Relaxed structures: P63/mmc Re(0001) on R-3c InBO3(10-11)

8 cells of Re(0001) on 2 of InBO3(10-11), with [1-100] along [1-210]; the film is strained by +1.6% and −3.1% in the plane and +0.5% along its normal. The learned potential PET-MAD placed the film on the substrate, for up to three pairs of terminations. DFT then relaxed up to 6 Å on each side of the interface, with the rest of the substrate held and the rest of the film rigid, and the same atoms of each slab alone.

The interface (B18In18O54Re48), relaxed in r2SCAN+rVV10:
138
Lattice="4.8395 0 0 0 10.667 0 0 0 44.8" pbc="T T F"
O 3.029 3.957 6.817
O 0.919 1.245 7.292
In 4.796 3.053 7.283
O 3.632 0.132 7.568
O 1.051 4.757 7.831
B 0.056 0.301 7.943
B 2.445 4.604 7.864
O 1.674 7.464 8.819
In 2.385 0.912 9.004
O 3.134 5.032 8.995
O 3.963 2.39 9.084
In 0.022 6.297 9.076
O 0.652 10.384 9.061
B 2.347 7.858 9.914
O 3.741 7.917 9.895
O 1.318 2.636 9.973
B 4.793 2.643 10.132
O 3.13 0.142 10.877
O 0.696 5.425 10.895
In 4.831 9.472 10.947
In 2.427 4.175 11.014
O 1.717 8.205 11.117
O 4.181 2.99 11.298
O 1.047 0.439 11.993
B 2.423 0.433 12.028
B 0.005 5.762 12.04
O 3.47 5.796 11.993
O 1.731 3.335 12.9
O 4.151 8.669 12.9
In 0 2.04 13.041
In 2.42 7.373 13.041
O 3.109 0.745 13.181
O 0.689 6.078 13.181
B 2.42 3.648 14.052
O 3.798 3.648 14.052
B 0 8.981 14.052
O 1.378 8.981 14.052
O 0.689 1.217 14.923
O 3.109 6.551 14.923
In 0 5.256 15.063
In 2.42 10.589 15.063
O 1.731 3.96 15.203
O 4.151 9.294 15.203
B 0 1.53 16.074
O 3.462 1.53 16.074
O 1.042 6.864 16.074
B 2.42 6.864 16.074
O 4.151 4.433 16.945
O 1.731 9.767 16.945
In 2.42 3.138 17.085
In 0 8.471 17.085
O 0.689 1.843 17.226
O 3.109 7.176 17.226
B 0 4.746 18.097
O 1.378 4.746 18.097
B 2.42 10.079 18.097
O 3.798 10.079 18.097
O 3.109 2.315 18.968
O 0.689 7.649 18.968
In 0 1.02 19.108
In 2.42 6.354 19.108
O 4.151 5.058 19.248
O 1.731 10.392 19.248
O 1.043 2.584 20.122
B 2.42 2.6 20.127
B 0.004 7.943 20.127
O 3.469 7.938 20.155
O 1.75 5.441 20.878
O 4.15 0.127 20.995
In 4.815 4.188 21.099
In 2.415 9.561 21.169
O 3.102 2.892 21.282
O 0.712 8.223 21.285
B 2.397 5.765 22.029
O 1.321 0.383 22.241
B 4.771 0.464 22.196
O 3.761 5.752 22.178
O 0.762 3.397 22.906
O 1.622 6.05 23.126
O 3.057 8.634 23.073
In 2.387 1.975 23.173
In 0.023 7.441 23.154
O 4.098 0.859 23.29
B 0.128 3.064 24.084
B 2.577 8.099 24.248
O 3.657 3.402 24.335
O 1.315 8.255 24.738
In 2.404 5.111 24.833
O 3.503 7.211 24.848
O 0.993 2.405 24.936
Re 1.16 2.64 27.027
Re 1.19 8.017 27.009
Re 3.6 6.693 27.072
Re 3.586 1.31 27.163
Re 3.586 3.971 27.161
Re 1.128 5.319 27.161
Re 3.611 9.36 27.163
Re 1.181 10.655 27.169
Re 1.998 1.337 29.236
Re 4.459 2.654 29.226
Re 1.995 3.987 29.243
Re 1.998 6.669 29.202
Re 4.45 7.974 29.191
Re 1.993 9.307 29.231
Re 4.396 5.329 29.262
Re 4.414 10.653 29.266
Re 1.166 5.325 31.544
Re 3.596 6.658 31.549
Re 3.596 1.321 31.555
Re 1.184 2.655 31.564
Re 3.591 3.985 31.554
Re 1.184 7.988 31.556
Re 3.598 9.317 31.55
Re 1.176 10.652 31.555
Re 2.029 1.321 33.74
Re 4.449 2.654 33.74
Re 2.029 3.987 33.74
Re 4.449 5.321 33.74
Re 2.029 6.654 33.74
Re 4.449 7.987 33.74
Re 2.029 9.321 33.74
Re 4.449 10.654 33.74
Re 3.622 1.323 36.006
Re 1.202 2.656 36.006
Re 3.622 3.989 36.006
Re 1.202 5.323 36.006
Re 3.622 6.656 36.006
Re 1.202 7.989 36.006
Re 3.622 9.323 36.006
Re 1.202 10.656 36.006
Re 2.034 1.323 38.147
Re 4.454 2.656 38.147
Re 2.034 3.99 38.147
Re 4.454 5.323 38.147
Re 2.034 6.656 38.147
Re 4.454 7.99 38.147
Re 2.034 9.323 38.147
Re 4.454 10.656 38.147

The strained slab of P63/mmc Re(0001) alone (Re48), relaxed in r2SCAN+rVV10:
48
Lattice="4.8395 0 0 0 10.667 0 0 0 25.6" pbc="T T F"
Re 3.513 1.155 7.281
Re 1.093 2.489 7.281
Re 3.513 3.822 7.281
Re 1.093 5.155 7.281
Re 3.513 6.489 7.281
Re 1.093 7.822 7.281
Re 3.513 9.156 7.281
Re 1.093 10.489 7.282
Re 1.923 1.155 9.398
Re 4.343 2.489 9.398
Re 1.923 3.822 9.398
Re 4.343 5.156 9.398
Re 1.923 6.489 9.398
Re 4.343 7.822 9.398
Re 1.923 9.156 9.398
Re 4.343 10.489 9.398
Re 3.526 1.155 11.719
Re 1.107 2.489 11.719
Re 3.526 3.822 11.719
Re 1.107 5.155 11.719
Re 3.526 6.489 11.718
Re 1.107 7.822 11.718
Re 3.526 9.156 11.719
Re 1.107 10.489 11.719
Re 1.964 1.155 13.913
Re 4.384 2.488 13.913
Re 1.964 3.822 13.913
Re 4.384 5.155 13.913
Re 1.964 6.488 13.913
Re 4.384 7.822 13.913
Re 1.964 9.155 13.913
Re 4.384 10.489 13.913
Re 3.557 1.157 16.179
Re 1.138 2.49 16.179
Re 3.557 3.824 16.179
Re 1.138 5.157 16.179
Re 3.557 6.49 16.179
Re 1.138 7.824 16.179
Re 3.557 9.157 16.179
Re 1.138 10.491 16.179
Re 1.969 1.157 18.319
Re 4.389 2.49 18.319
Re 1.969 3.824 18.319
Re 4.389 5.157 18.319
Re 1.969 6.491 18.319
Re 4.389 7.824 18.319
Re 1.969 9.157 18.319
Re 4.389 10.491 18.319
